Relaxed structures: In(101) on Ta2C(01−11) (anti-CdI2 structure)

The metal film is strained to fit the substrate, and the learned potential PET-MAD placed it. DFT then relaxed the substrate's upper half and the film's two nearest planes, with the rest of the film rigid.

The strained film alone (36 In atoms), relaxed in r2SCAN+rVV10:
36
Lattice="1.5514 5.6171 0 -13.9627 5.6171 0 0 0 28.9018" pbc="T T F"
In -3.045 3.405 15.193
In 0.081 3.458 15.196
In -1.582 6.091 15.215
In -0.019 0.571 15.273
In -6.209 3.423 15.304
In -4.667 6.069 15.271
In -7.782 6.26 15.418
In -7.796 9.292 15.355
In -10.773 9.315 15.561
In -9.894 4.991 18.041
In -0.128 2.925 18.117
In -3.428 3.604 18.128
In -6.667 4.371 18.139
In -13.159 5.437 18.13
In -0.898 6.037 18.117
In -4.187 6.822 18.138
In -10.838 7.871 18.129
In -7.509 7.532 18.161
In -0.724 0.997 20.679
In -3.999 1.621 20.679
In -1.586 4.117 20.679
In -4.861 4.741 20.679
In -8.136 5.366 20.679
In -11.412 5.99 20.679
In -5.723 7.862 20.679
In -8.998 8.486 20.679
In -12.274 9.11 20.679
In -2.287 2.184 23.378
In -5.563 2.808 23.378
In 0.126 4.681 23.378
In -3.149 5.305 23.378
In -6.424 5.929 23.378
In -9.7 6.553 23.378
In -12.975 7.177 23.378
In -7.286 9.05 23.378
In -10.562 9.674 23.378

The substrate's slab alone (20 C and 40 Ta atoms), relaxed in r2SCAN+rVV10:
60
Lattice="1.5514 5.6171 0 -13.9627 5.6171 0 0 0 28.9018" pbc="T T F"
C -6.205 2.546 5.5
C -3.103 2.546 5.5
C 0 2.545 5.5
C -10.86 8.163 5.5
C -7.757 8.163 5.5
Ta -1.551 1.054 5.564
Ta -12.411 6.671 5.564
Ta -9.308 6.671 5.564
Ta -6.205 6.671 5.564
Ta -3.102 6.671 5.564
Ta -7.757 4.025 5.847
Ta -4.654 4.025 5.847
Ta -1.551 4.025 5.847
Ta -12.411 9.642 5.847
Ta -9.308 9.642 5.847
Ta -3.103 2.325 7.819
Ta 0 2.325 7.819
Ta -10.86 7.942 7.819
Ta -7.757 7.942 7.819
Ta -4.654 7.942 7.819
C -7.757 3.856 7.987
C -4.654 3.856 7.987
C -1.551 3.856 7.987
C -12.411 9.473 7.987
C -9.308 9.473 7.987
Ta -12.411 5.385 8.175
Ta -9.309 5.385 8.175
Ta -6.206 5.385 8.175
Ta -3.103 5.385 8.175
Ta 0 5.385 8.175
Ta -7.757 3.613 10.16
Ta -4.654 3.613 10.16
Ta -1.551 3.613 10.16
Ta -12.411 9.23 10.16
Ta -9.309 9.23 10.16
C -12.411 5.142 10.347
C -9.309 5.142 10.347
C -6.206 5.142 10.347
C -3.103 5.142 10.347
C 0 5.142 10.347
Ta 0 1.056 10.515
Ta -10.86 6.674 10.515
Ta -7.757 6.674 10.515
Ta -4.654 6.674 10.515
Ta -1.551 6.674 10.515
Ta -9.308 4.974 12.488
Ta -6.205 4.973 12.488
Ta -3.103 4.973 12.488
Ta 0 4.973 12.488
Ta -10.86 10.591 12.488
C 0 0.836 12.834
Ta -4.654 2.328 12.77
Ta -1.552 2.328 12.77
C -10.86 6.453 12.834
C -7.757 6.453 12.834
C -4.654 6.453 12.834
C -1.551 6.453 12.834
Ta -12.411 7.945 12.77
Ta -9.309 7.945 12.77
Ta -6.206 7.945 12.77

The strained film alone (36 In atoms), relaxed in r2SCAN+rVV10:
36
Lattice="1.5514 5.6171 0 -13.9627 5.6171 0 0 0 28.9018" pbc="T T F"
In -1.565 2.795 15.259
In -4.84 3.419 15.259
In -8.115 4.043 15.259
In -11.39 4.667 15.259
In 0.849 5.291 15.259
In -2.426 5.916 15.259
In -5.702 6.54 15.259
In -8.977 7.164 15.259
In -12.252 7.788 15.259
In 0.165 3.332 17.906
In -3.11 3.956 17.906
In -6.385 4.58 17.906
In -9.661 5.204 17.906
In -12.936 5.828 17.906
In -0.697 6.452 17.906
In -3.972 7.077 17.906
In -7.247 7.701 17.906
In -10.522 8.325 17.906
In -0.486 1.4 20.45
In -3.761 2.024 20.45
In -1.348 4.52 20.45
In -4.623 5.145 20.45
In -7.898 5.769 20.45
In -11.174 6.393 20.45
In -5.485 8.265 20.45
In -8.76 8.889 20.45
In -12.036 9.513 20.45
In -2.049 2.587 23.149
In -5.325 3.212 23.149
In -8.6 3.836 23.149
In 0.364 5.084 23.149
In -2.911 5.708 23.149
In -6.186 6.332 23.149
In -9.462 6.956 23.149
In -12.737 7.58 23.149
In -10.324 10.077 23.149
